Relaxed structures: amorphous SiO2/HfO2 with an oxide layer of 75% Nb and 25% Ti

Each slab has the added oxide between SiO2 below and HfO2 above. Learned potentials melted, quenched and relaxed it. DFT then relaxed only its middle, for up to 12 steps.

A slab (Hf24Nb6O115Si24Ti2), relaxed in r2SCAN:
171
Lattice="10.5 0 0 0 10.5 0 0 0 29" pbc="T T F"
O 7.79 6.24 5.017
O 10.41 6.859 5.007
O 4.939 6.402 5.068
O 6.233 4.165 5.242
O 9.533 4.225 5.347
O 2.525 7.428 5.392
O 0.733 9.463 5.378
O 2.498 0.951 5.557
O 7.831 2.153 5.639
Si 6.339 5.727 5.572
Si 9.263 5.832 5.599
O 10.414 1.648 5.663
Si 0.988 7.881 5.727
O 5.089 1.95 5.801
Si 1.001 0.464 6.005
Si 6.422 2.822 6.109
Si 9.294 2.764 6.073
Si 3.802 6.824 6.184
Si 3.625 1.691 6.468
O 2.949 3.075 6.955
O 4.55 7.909 7.149
O 3.467 5.588 7.217
O 6.349 5.993 7.179
O 9.305 6.053 7.224
O 0.857 7.606 7.33
O 0.977 0.293 7.61
O 1.061 4.887 7.566
O 3.947 0.714 7.702
O 9.174 3.035 7.696
O 6.599 3.22 7.696
O 7.126 8.416 7.653
Si 2.572 4.368 7.829
Si 5.906 7.375 7.884
Si 0.24 6.236 7.959
O 9.079 9.995 8.342
O 6.504 0.295 8.447
Si 7.905 3.385 8.673
Si 7.565 9.588 8.672
Si 4.987 0.616 8.936
Si 0.03 10.49 8.86
O 8.016 4.873 9.325
O 2.872 4.244 9.441
O 5.411 7.303 9.411
O 0.057 1.455 9.484
O 0.006 6.106 9.562
O 5.038 2.027 9.778
O 4.492 9.84 9.804
O 7.624 2.371 9.923
O 0.498 9.492 10.059
Si 4.581 8.318 10.35
O 7.416 9.254 10.264
Si 6.225 2.677 10.711
O 3.097 7.762 10.734
O 10.139 3.439 10.752
Si 10.41 5.05 10.821
Si 0.468 2.056 10.9
Si 7.628 5.305 10.86
Si 2.588 4.061 11.07
O 1.993 2.525 11.188
O 6.413 4.251 11.167
O 7.14 6.792 11.152
O 1.383 5.118 11.478
O 9.068 5.39 11.675
Si 0.238 9.704 11.666
O 0.12 0.824 11.94
O 5.131 8.347 11.893
Nb 7.514 8.468 12.001
O 5.998 1.947 12.105
O 9.366 8.912 12.083
O 3.738 4.289 12.181
O 1.486 9.018 12.463
Nb 3.13 8.086 12.65
O 6.888 9.763 13.226
O 2.727 6.542 13.524
Si 5.525 2.223 13.597
O 7.735 7.177 13.677
O 4.231 1.327 13.869
O 3.753 9.246 14.055
O 1.966 4.025 14.23
Nb 3.63 4.895 14.208
O 5.327 3.665 14.342
O 5.126 6.46 14.336
O 1.783 0.531 14.434
O 6.812 1.718 14.445
Si 3.353 0.206 14.586
O 8.788 3.491 14.817
O 9.072 10.41 14.903
Nb 7.379 10.335 15.009
Nb 6.69 6.872 15.117
Hf 0.199 3.837 15.169
Hf 7.285 3.149 15.942
O 6.836 8.621 15.888
O 3.639 5.039 16.082
O 3.469 0.326 16.23
Ti 1.34 0.761 16.21
O 7.135 5.279 16.156
O 0.462 2.326 16.272
O 0.12 5.201 16.508
O 6.964 0.962 16.695
O 0.271 10.03 16.807
O 8.247 3.446 17.762
O 5.487 3.815 17.97
O 5.476 6.463 17.962
O 2 6.347 18.067
O 2.258 8.922 18.055
O 1.796 0.969 18.166
O 1.957 3.888 18.185
Hf 3.773 5.208 18.15
O 8.889 8.99 18.207
O 5.47 9.401 18.183
Hf 3.629 10.273 18.237
O 9.077 0.97 18.311
Hf 7.149 5.252 18.343
O 9.029 6.058 18.325
Nb 0.427 5.312 18.369
Hf 7.359 10.318 18.366
Ti 0.08 10.448 18.621
O 3.885 1.467 19.397
O 7.005 1.424 19.608
Hf 1.987 2.494 19.582
Hf 8.885 2.55 19.552
Hf 2.083 7.788 19.631
Hf 5.458 7.859 19.596
Hf 5.451 2.721 19.668
Hf 8.958 7.683 19.668
O 0.006 4.012 19.846
O 0.316 6.692 19.835
O 3.783 6.657 19.773
O 7.147 6.696 19.839
O 0.221 1.499 19.947
O 3.75 3.974 20.033
O 0.259 9.224 20.049
O 7.207 3.997 20.069
O 3.715 9.232 20.112
O 7.198 9.193 20.131
O 1.956 2.841 21.729
O 5.454 2.84 21.729
O 8.955 2.84 21.73
O 1.953 8.091 21.73
O 5.455 8.091 21.732
O 8.955 8.091 21.732
O 1.956 0.116 21.925
O 5.458 0.115 21.924
O 8.955 0.115 21.929
O 1.959 5.366 21.922
O 5.455 5.365 21.925
O 8.956 5.364 21.928
Hf 0.207 4.252 22.213
Hf 3.706 4.251 22.213
Hf 7.204 4.252 22.213
Hf 0.206 9.501 22.216
Hf 3.706 9.503 22.214
Hf 7.205 9.501 22.218
Hf 1.957 1.588 23.312
Hf 5.456 1.586 23.312
Hf 8.956 1.587 23.314
Hf 1.957 6.836 23.312
Hf 5.455 6.836 23.314
Hf 8.957 6.836 23.314
O 0.206 0.439 23.739
O 3.707 0.44 23.738
O 7.205 0.439 23.743
O 0.206 2.878 23.683
O 3.706 2.88 23.685
O 7.202 2.878 23.684
O 0.209 5.686 23.738
O 3.707 5.689 23.741
O 7.204 5.69 23.738
O 0.206 8.126 23.687
O 3.702 8.13 23.684
O 7.205 8.129 23.689

A slab (Hf24Nb6O115Si24Ti2), relaxed in r2SCAN:
171
Lattice="10.5 0 0 0 10.5 0 0 0 30" pbc="T T F"
O 7.074 5.351 5.484
O 8.519 3.264 5.555
O 4.987 6.878 5.644
O 9.658 9.838 5.676
O 0.181 1.954 5.824
O 0.359 4.674 5.836
O 10.15 7.222 5.847
O 5.812 2.971 5.923
O 2.232 6.563 5.914
O 7.643 7.976 5.925
O 3.707 4.437 5.959
Si 6.57 6.749 6.135
Si 9.993 3.36 6.247
Si 7.146 3.866 6.153
Si 3.713 6.039 6.307
Si 0.732 6.16 6.416
Si 9.18 8.419 6.352
Si 0.029 0.477 6.475
O 3.584 1.677 6.567
Si 4.358 3.107 6.656
O 1.559 10.446 6.684
Si 2.772 0.63 7.526
O 6.54 6.491 7.723
O 7.267 3.893 7.778
O 9.779 0.637 7.92
O 9.819 3.483 7.858
O 3.912 6.239 7.911
O 0.684 6.24 8.046
O 9.44 8.628 7.971
O 3.672 9.899 8.128
O 4.418 3.445 8.227
Si 8.556 4.02 8.732
Si 5.299 6.483 8.735
O 2.139 1.494 8.754
Si 9.726 9.904 8.996
O 8.817 5.601 9.055
Si 1.412 6.588 9.44
O 5.107 7.949 9.351
Si 3.755 8.853 9.442
O 2.456 7.84 9.473
Si 4.857 3.833 9.733
O 5.646 5.261 9.722
O 0.629 10.066 9.782
Si 1.259 1.06 10.043
O 8.281 3.044 9.969
O 1.889 5.128 9.99
O 8.562 10.225 10.081
O 5.575 2.467 10.188
O 0.279 2.318 10.268
O 0.177 6.934 10.433
Si 9.402 5.947 10.573
O 4.023 9.524 10.916
Si 9.486 2.891 11.036
O 3.883 4.163 11.002
O 2.086 0.831 11.39
O 9.719 4.506 11.392
Si 2.388 4.6 11.447
O 8.431 6.926 11.412
Si 8.217 0.276 11.589
O 6.643 0.644 11.701
Si 5.714 1.964 11.715
O 9.043 1.65 12.001
O 1.96 3.255 12.264
O 4.276 1.707 12.399
Si 4.454 8.918 12.386
Si 2.669 1.804 12.536
O 6.483 3.15 12.502
O 1.912 5.779 12.463
O 3.745 7.462 12.502
O 6.039 8.616 12.599
O 8.543 9.528 12.575
O 6.668 6.034 12.93
Nb 7.712 7.806 12.906
Si 2.472 6.99 13.381
O 3.95 9.787 13.656
Nb 6.297 4.507 13.811
O 1.608 8.287 13.874
O 2.098 1.249 13.971
O 4.46 3.788 14.116
O 8.464 7.475 14.577
O 2.899 6.282 14.782
O 7.711 3.957 14.865
Hf 2.39 9.824 14.866
O 9.771 2.447 15.024
O 1.926 3.704 15.274
O 5.514 5.671 15.273
Nb 3.489 4.635 15.469
Ti 0.94 2.12 15.574
O 1.292 0.451 16.166
Nb 8.933 3.645 16.337
O 9.681 5.467 16.299
Ti 9.101 7.175 16.388
O 3.455 9.072 16.605
O 10.467 8.295 16.706
O 3.837 3.01 16.983
O 7.26 7.768 16.971
Hf 5.915 6.163 17.087
O 0.272 3.016 17.216
O 3.903 5.457 17.23
O 7.336 4.854 17.294
O 8.061 2.507 17.522
Nb 3.534 8.707 18.375
O 9.125 7.228 18.535
O 2.112 7.498 18.457
O 5.216 7.58 18.519
Nb 3.807 3.829 18.57
Hf 0.214 8.601 18.694
O 5.618 10.043 18.739
O 2.065 4.891 18.817
Hf 7.213 8.714 18.793
O 8.991 9.853 18.77
O 2.046 9.967 18.814
O 5.526 5.009 18.92
Hf 7.169 3.644 19.037
O 9.18 4.431 19.049
Hf 0.549 3.578 19.109
O 5.238 2.586 19.322
O 2.479 2.502 19.407
O 0.09 1.92 20.101
O 7.535 1.964 20.168
O 7.213 7.321 20.236
Hf 9.035 0.647 20.341
Hf 1.946 0.786 20.32
Hf 5.673 0.829 20.253
Hf 9.067 6.074 20.252
Hf 2.076 6.285 20.325
O 0.313 7.347 20.335
Hf 5.339 6.392 20.41
O 3.685 7.572 20.475
O 3.818 0.055 20.767
O 7.331 4.833 20.786
O 0.389 4.865 20.822
O 3.789 4.959 20.789
O 0.302 10.022 20.785
O 7.276 10.011 20.785
O 2.051 0.799 22.439
O 5.556 0.795 22.439
O 9.053 0.798 22.442
O 2.05 6.049 22.441
O 5.555 6.046 22.436
O 9.056 6.047 22.436
O 2.054 3.52 22.636
O 5.554 3.518 22.629
O 9.055 3.518 22.638
O 2.053 8.771 22.638
O 5.555 8.767 22.632
O 9.053 8.77 22.633
Hf 0.304 4.635 22.924
Hf 3.804 4.634 22.92
Hf 7.305 4.633 22.919
Hf 0.302 9.885 22.925
Hf 3.804 9.883 22.921
Hf 7.304 9.885 22.923
Hf 2.054 2.047 24.025
Hf 5.554 2.048 24.022
Hf 9.053 2.047 24.028
Hf 2.053 7.298 24.026
Hf 5.554 7.296 24.022
Hf 9.053 7.296 24.022
O 0.303 0.753 24.399
O 3.803 0.751 24.394
O 7.304 0.752 24.398
O 3.805 3.193 24.447
O 7.3 3.195 24.449
O 0.301 6.002 24.399
O 3.806 6 24.395
O 7.305 6.002 24.392
O 0.301 8.445 24.45
O 3.805 8.442 24.448
O 7.303 8.444 24.449
O 0.304 3.195 24.452

A slab (Hf24Nb6O115Si24Ti2), relaxed in r2SCAN:
171
Lattice="10.5 0 0 0 10.5 0 0 0 29" pbc="T T F"
O 1.726 0.815 5.021
O 8.563 4.352 5.075
O 9.904 9.843 5.143
O 4.494 1.259 5.22
O 8.873 7.211 5.154
O 7.326 1.817 5.345
O 9.898 2.016 5.38
O 2.766 3.223 5.402
O 5.592 3.574 5.627
Si 0.227 0.651 5.684
Si 2.967 1.622 5.713
Si 8.208 5.837 5.731
O 6.58 5.995 5.684
Si 8.563 2.838 5.761
Si 5.797 2.002 5.888
O 1.761 5.754 5.907
Si 9.53 8.482 5.97
Si 2.728 4.519 6.356
Si 5.654 4.928 6.492
O 0.451 7.987 6.524
O 4.114 5.325 6.617
Si 1.43 6.865 7.058
O 8.553 8.902 7.183
O 0.432 0.506 7.299
O 2.876 1.287 7.308
O 8.64 5.703 7.302
O 8.455 3.114 7.374
O 5.712 1.647 7.459
O 2.737 7.598 7.689
O 2.188 3.916 7.771
O 6.353 4.644 7.938
Si 7.969 4.474 8.149
Si 1.719 0.686 8.283
O 0.811 6.047 8.31
O 6.681 10.021 8.601
Si 8.082 9.222 8.681
Si 6.278 1.084 8.844
O 1.764 9.722 8.902
Si 1.737 4.893 9.021
Si 2.961 7.352 9.322
O 9.588 9.24 9.441
O 7.604 1.752 9.488
O 1.614 1.598 9.613
O 3.022 5.732 9.577
O 7.257 8.012 9.59
O 8.28 4.321 9.694
O 4.434 7.938 9.733
O 5.046 1.162 9.889
Si 0.659 9.131 9.987
O 0.956 4.182 10.211
O 1.63 7.815 10.223
Si 8.074 2.928 10.537
Si 5.883 8.06 10.474
Si 1.689 0.988 11.138
O 9.531 2.636 11.153
O 0.683 10.198 11.247
Si 4.723 0.455 11.299
O 5.69 9.553 11.294
O 3.142 0.332 11.431
Si 0.362 3.471 11.537
O 6.942 3.019 11.617
O 5.988 7.003 11.694
O 1.367 2.286 12.061
O 10.287 7.373 12.171
O 8.447 9.215 12.207
O 8.185 5.638 12.303
O 5.327 1.113 12.627
O 0.079 4.652 12.629
Si 6.658 5.961 12.76
Si 9.687 5.998 12.806
O 5.774 4.65 12.967
Nb 7.013 10.118 13.032
O 7.696 1.204 13.299
Ti 6.158 2.847 13.297
Nb 9.639 8.543 13.674
O 6.715 6.679 14.238
O 9.479 6.714 14.311
O 3.072 9.089 14.286
O 5.718 9.276 14.253
O 3.983 6.035 14.447
O 8.178 9.426 14.622
O 4.632 3.135 14.709
O 0.451 9.34 14.672
O 7.09 2.952 14.866
Nb 4.311 7.868 14.906
Si 4.252 4.633 15.32
Ti 1.971 9.503 15.859
O 5.336 0.693 16.031
Nb 7.135 6.221 16.111
O 5.662 4.894 16.172
Hf 6.786 9.621 16.155
O 2.529 0.576 16.32
Nb 6.081 2.326 16.334
O 3.025 4.495 16.319
O 8.347 4.938 16.413
O 5.564 7.895 16.356
O 3.024 7.96 16.378
O 7.691 0.954 16.59
O 8.088 7.891 16.641
O 4.528 2.6 17.806
O 1.493 9.294 17.895
O 6.999 2.867 18.077
Hf 3.151 1.067 18.242
O 9.52 2.721 18.218
O 1.759 6.182 18.238
O 4.269 6.223 18.241
O 6.986 6.228 18.201
O 6.872 9.555 18.247
O 1.909 2.741 18.257
Hf 3.037 4.546 18.312
O 4.088 9.712 18.307
O 9.356 9.664 18.273
O 9.455 6.332 18.364
Hf 8.419 1.015 18.516
Hf 8.455 4.484 18.501
Hf 3.11 7.886 18.487
Nb 8.416 7.969 18.657
Hf 0.519 9.698 19.647
Hf 0.522 2.713 19.697
Hf 5.707 2.74 19.708
Hf 5.638 6.163 19.726
O 4.557 4.365 19.834
Hf 0.499 6.205 19.758
Hf 5.542 9.746 19.753
O 9.934 0.944 19.932
O 4.584 1.074 19.878
O 9.886 4.458 19.948
O 1.943 0.81 19.985
O 4.623 7.941 20.012
O 9.842 8.012 20.036
O 7.14 1.014 20.095
O 7.144 4.446 20.133
O 1.874 4.476 20.168
O 7.191 7.894 20.156
O 1.885 7.984 20.167
O 0.77 2.699 21.816
O 6.02 2.699 21.822
O 0.768 6.2 21.817
O 6.017 6.201 21.823
O 0.767 9.698 21.817
O 6.016 9.7 21.823
O 3.299 2.7 22.016
O 8.547 2.7 22.02
O 3.296 6.199 22.016
O 8.545 6.203 22.02
O 3.295 9.7 22.017
O 8.544 9.701 22.02
Hf 2.184 0.95 22.3
Hf 7.434 0.951 22.308
Hf 2.186 4.448 22.301
Hf 7.435 4.451 22.306
Hf 2.183 7.949 22.301
Hf 7.432 7.951 22.309
Hf 4.77 2.699 23.406
Hf 10.022 2.7 23.404
Hf 4.768 6.198 23.407
Hf 10.021 6.2 23.404
Hf 4.767 9.699 23.407
Hf 10.021 9.7 23.404
O 6.064 0.949 23.779
O 0.816 0.951 23.772
O 3.623 0.951 23.829
O 8.875 0.951 23.833
O 0.816 4.448 23.772
O 3.624 4.45 23.831
O 6.065 4.449 23.777
O 8.877 4.452 23.832
O 3.623 7.95 23.828
O 6.064 7.95 23.782
O 0.816 7.95 23.775
O 8.876 7.952 23.833

A slab (Hf24Nb6O115Si24Ti2), relaxed in r2SCAN:
171
Lattice="10.5 0 0 0 10.5 0 0 0 29" pbc="T T F"
O 9.453 1.031 5.018
O 2.692 1.472 5.031
O 0.976 9.902 5.01
O 9.105 8.671 5.217
O 3.424 9.337 5.203
O 3.265 4.152 5.253
O 4.354 6.725 5.276
O 8.498 3.562 5.4
Si 9.963 10.041 5.53
O 0.69 3.065 5.649
Si 2.359 10.477 5.625
O 5.934 4.643 5.688
O 8.193 6.123 5.744
Si 9.647 2.476 5.813
Si 2.338 2.895 5.781
Si 4.397 5.188 5.891
Si 4.208 8.184 6.023
Si 7.524 4.675 6.128
O 5.645 8.907 6.302
Si 8.807 7.499 6.35
O 10.143 7.243 7.213
O 9.979 10.101 7.152
O 2.252 0.192 7.257
O 2.799 2.696 7.337
O 9.347 2.107 7.376
O 3.351 7.867 7.376
O 7.481 0.161 7.504
O 3.961 5.355 7.46
O 7.769 8.031 7.457
Si 6.704 9.219 7.487
O 7.533 4.379 7.715
Si 9.003 0.622 7.933
Si 2.952 1.328 8.202
Si 3.072 6.487 8.212
O 1.5 6.109 8.345
O 4.458 0.77 8.466
Si 0.072 6.74 8.681
O 5.938 9.132 8.885
O 9.716 5.484 9.2
Si 7.239 4.37 9.3
O 9.173 0.654 9.544
Si 4.809 10.091 9.501
O 2.172 1.365 9.616
O 5.854 3.618 9.648
O 3.594 6.553 9.742
O 0.734 3.446 9.945
O 7.023 5.862 9.898
O 0.033 7.835 9.887
O 3.571 9.135 9.887
O 8.439 3.563 10.074
Si 9.891 4.277 10.272
O 3.416 3.471 10.353
Si 2.021 2.681 10.557
Si 3.962 7.789 10.691
O 5.284 0.196 10.871
O 8.094 7.965 10.942
Si 4.9 3.601 10.955
Si 6.91 6.903 11.12
O 5.506 7.698 11.126
Si 9.148 0.633 11.175
Si 9.67 8.172 11.243
O 9.838 9.733 11.615
O 7.641 0.802 11.719
O 10.057 4.816 11.775
O 4.873 4.905 11.915
Si 6.078 0.979 11.988
O 9.963 1.761 12.003
O 5.497 2.476 11.957
O 1.943 2.398 12.143
O 3.137 7.897 12.078
O 10.056 7.288 12.541
O 6.994 6.169 12.59
Si 5.67 5.444 13.219
Ti 0.092 5.669 13.291
O 5.672 0.316 13.4
O 1.862 5.967 13.384
Nb 0.616 2.174 13.526
Nb 2.97 7.458 13.872
O 4.661 6.505 13.955
O 0.224 3.827 14.087
O 1.271 8.516 14.066
O 6.094 4.272 14.269
O 2.013 1.468 14.688
O 9.902 1.134 14.75
O 3.681 9.234 14.78
Ti 5.557 10.003 14.971
O 10.077 6.358 15.143
O 6.321 8.412 15.122
Nb 0.028 8.215 15.404
O 9.074 9.312 15.542
O 7.01 0.372 15.754
O 8.19 2.71 15.85
O 7.656 5.781 15.795
Hf 2.679 0.147 15.899
O 2.616 6.774 15.852
Nb 6.847 3.93 16.01
Nb 8.789 0.751 16.16
O 1.254 9.372 16.398
O 4.591 0.405 16.497
Hf 6.382 7.166 16.597
O 5.09 5.573 16.662
O 5.616 2.897 16.937
Hf 9.339 5.82 17.101
O 0.165 4.4 17.249
Nb 3.474 6.271 17.357
O 10.416 7.609 17.399
O 9.906 0.437 17.769
O 7.722 4.463 17.823
O 4.818 7.858 17.767
O 7.85 7.42 17.893
O 2.188 0.478 17.982
Hf 5.595 1.25 18.026
O 2.737 4.609 18.05
O 7.522 0.9 18.122
Hf 0.884 9.25 18.398
O 2.424 7.735 18.461
Hf 0.686 4.19 19.112
O 4.431 2.402 19.318
O 9.687 5.586 19.323
O 4.612 10.197 19.288
Hf 8.774 0.857 19.624
O 9.713 2.768 19.564
O 4.389 6.153 19.594
Hf 3.918 8.223 19.643
Hf 3.026 0.929 19.726
Hf 8.104 4.222 19.734
O 9.833 9.325 19.716
Hf 8.373 7.846 19.772
Hf 3.638 4.358 19.852
O 7.25 2.415 20.221
O 1.98 2.685 20.151
O 1.872 5.471 20.241
O 7.29 9.412 20.207
O 2.144 9.539 20.184
O 7.287 6.035 20.284
O 3.229 0.732 21.855
O 8.48 0.732 21.856
O 3.229 4.226 21.853
O 8.478 4.228 21.858
O 3.227 7.731 21.85
O 8.477 7.729 21.855
O 5.951 0.727 22.044
O 0.699 4.23 22.049
O 5.95 4.224 22.049
O 5.949 7.726 22.047
O 0.701 0.735 22.051
O 0.7 7.731 22.051
Hf 1.819 2.483 22.339
Hf 7.069 2.476 22.337
Hf 1.814 5.98 22.334
Hf 7.065 5.976 22.338
Hf 1.815 9.482 22.337
Hf 7.066 9.477 22.337
Hf 4.483 0.726 23.438
Hf 9.732 0.731 23.442
Hf 4.48 4.224 23.439
Hf 9.731 4.229 23.442
Hf 4.478 7.725 23.436
Hf 9.728 7.729 23.441
O 3.188 2.48 23.814
O 8.437 2.48 23.814
O 3.184 5.981 23.806
O 8.433 5.983 23.813
O 3.185 9.477 23.81
O 8.435 9.48 23.813
O 0.38 2.482 23.867
O 5.63 2.473 23.863
O 0.376 5.979 23.863
O 5.625 5.974 23.862
O 0.376 9.481 23.862
O 5.627 9.476 23.86

A slab (Hf24Nb6O115Si24Ti2), relaxed in r2SCAN:
171
Lattice="10.5 0 0 0 10.5 0 0 0 30" pbc="T T F"
O 9.097 1.572 5.415
O 8.231 4.339 5.503
O 7.171 6.848 5.505
O 8.261 9.441 5.561
O 0.413 10.182 5.804
Si 9.341 0.075 6.066
Si 8.939 3.014 6.207
O 5.529 4.785 6.175
Si 7.1 5.345 6.185
Si 7.196 8.347 6.193
O 5.653 8.899 6.211
O 3.192 10.084 6.156
O 5.599 0.946 6.389
O 2.897 3.779 6.628
O 10.487 3.394 6.718
Si 4.717 10.113 6.776
Si 1.708 10.411 6.788
O 1.726 1.472 7.226
O 7.702 2.66 7.23
Si 4.393 4.19 7.234
Si 1.526 3.075 7.292
Si 6.295 1.896 7.527
O 9.164 0.213 7.684
O 7.541 5.536 7.745
O 7.702 8.119 7.722
O 5.116 2.912 7.93
O 1.435 9.415 8.044
O 4.487 10.1 8.385
O 4.138 5.215 8.467
O 6.744 0.899 8.719
Si 7.386 6.855 8.689
O 1.603 3.578 8.825
Si 8.28 0.438 9.004
O 5.848 6.997 9.188
Si 1.493 9.12 9.666
Si 4.877 5.734 9.783
O 8.929 1.62 9.884
O 0.884 7.648 9.914
O 8.098 9.619 9.914
O 8.326 6.764 9.967
Si 4.269 10.068 9.961
Si 2.219 4.415 10.218
O 3.029 9.058 10.202
O 3.768 1.053 10.325
O 5.951 4.724 10.478
O 3.422 5.617 10.572
O 0.659 10.156 10.641
O 0.927 5.206 10.812
O 5.551 9.627 10.839
O 2.744 3.245 11.2
Si 7.121 9.691 11.218
Si 0.744 6.76 11.262
Si 8.565 1.779 11.458
Si 8.283 7.001 11.575
Si 3.268 1.795 11.661
O 7.895 3.226 11.67
Si 6.804 4.411 11.835
O 7.498 0.612 11.924
O 9.821 7.015 11.98
O 7.516 8.358 12.044
Si 0.612 0.366 12.124
O 9.977 1.538 12.2
O 7.534 5.771 12.283
O 2.056 1.026 12.394
O 1.759 7.267 12.422
O 4.531 1.729 12.679
O 5.782 4.022 13.004
O 0.301 9.882 13.385
Si 1.777 6.852 13.98
O 3.177 5.994 14.143
Nb 5.215 2.653 14.2
O 0.512 5.901 14.335
O 3.522 2.789 14.895
O 6.523 1.594 15.028
O 1.685 8.113 15.04
O 9.004 4.403 15.288
O 5.174 7.358 15.317
Nb 0.246 10.045 15.323
O 5.66 4.315 15.529
O 9.135 0.319 15.606
Si 10.467 5.009 15.577
O 1.065 3.787 15.686
Nb 4.285 5.734 15.657
O 1.517 0.809 15.842
O 7.62 6.402 16.325
O 6.913 9.519 16.424
Nb 2.193 2.547 16.483
Hf 7.536 4.143 16.581
O 2.711 6.068 16.674
Nb 6.458 7.667 16.733
Nb 7.446 0.879 16.796
O 0.134 8.943 16.874
O 8.828 2.431 17.03
O 10.482 5.857 16.966
Ti 1.774 7.666 16.976
O 6.448 2.383 17.41
O 3.743 3.047 17.382
O 5.174 6.073 17.442
O 3.118 8.61 17.57
O 1.357 2.624 18.154
O 8.538 0.296 18.421
O 8.029 4.74 18.38
O 6.138 8.023 18.619
O 5.957 0.36 18.679
O 3.448 0.542 18.708
Hf 9.883 2.094 18.742
O 8.678 7.603 18.716
O 0.853 7.509 18.754
O 0.552 0.394 18.863
Hf 4.745 2.156 18.919
Hf 9.821 5.908 18.941
Hf 9.909 9.218 19.015
Hf 4.46 9.301 19.142
O 5.56 4.057 19.184
Ti 4.625 5.711 19.205
O 10.319 4.025 19.293
O 2.995 5.042 19.425
O 3.885 7.361 19.748
O 8.319 2.332 20.093
Hf 2.04 0.679 20.244
Hf 7.232 0.526 20.29
O 3.127 2.439 20.303
Hf 1.625 3.883 20.27
Hf 7.266 4.147 20.265
Hf 7.311 7.624 20.317
Hf 2.015 7.609 20.42
O 8.439 9.356 20.526
O 8.426 5.85 20.579
O 3.054 9.441 20.603
O 0.764 5.867 20.739
O 5.877 5.929 20.711
O 0.572 9.125 20.738
O 0.567 2.135 20.786
O 5.868 2.096 20.75
O 5.855 9.306 20.784
O 1.773 0.524 22.416
O 7.025 0.532 22.423
O 1.775 4.028 22.417
O 7.025 4.022 22.423
O 1.774 7.526 22.421
O 7.024 7.526 22.422
O 4.497 0.527 22.612
O 9.746 0.526 22.612
O 4.497 4.025 22.616
O 9.747 4.027 22.614
O 4.498 7.525 22.616
O 9.746 7.527 22.615
Hf 0.361 2.277 22.898
Hf 5.614 2.276 22.908
Hf 0.362 5.777 22.904
Hf 5.611 5.775 22.905
Hf 0.362 9.276 22.902
Hf 5.612 9.277 22.903
Hf 3.025 0.524 24.001
Hf 8.277 0.526 24.006
Hf 3.025 4.024 24.004
Hf 8.277 4.025 24.007
Hf 3.026 7.525 24.005
Hf 8.276 7.526 24.006
O 1.731 2.277 24.371
O 4.172 2.274 24.43
O 6.982 2.279 24.386
O 9.425 2.275 24.427
O 1.731 5.776 24.379
O 4.173 5.774 24.43
O 6.982 5.777 24.378
O 9.424 5.776 24.43
O 1.731 9.28 24.376
O 4.172 9.275 24.427
O 6.982 9.28 24.376
O 9.424 9.276 24.43
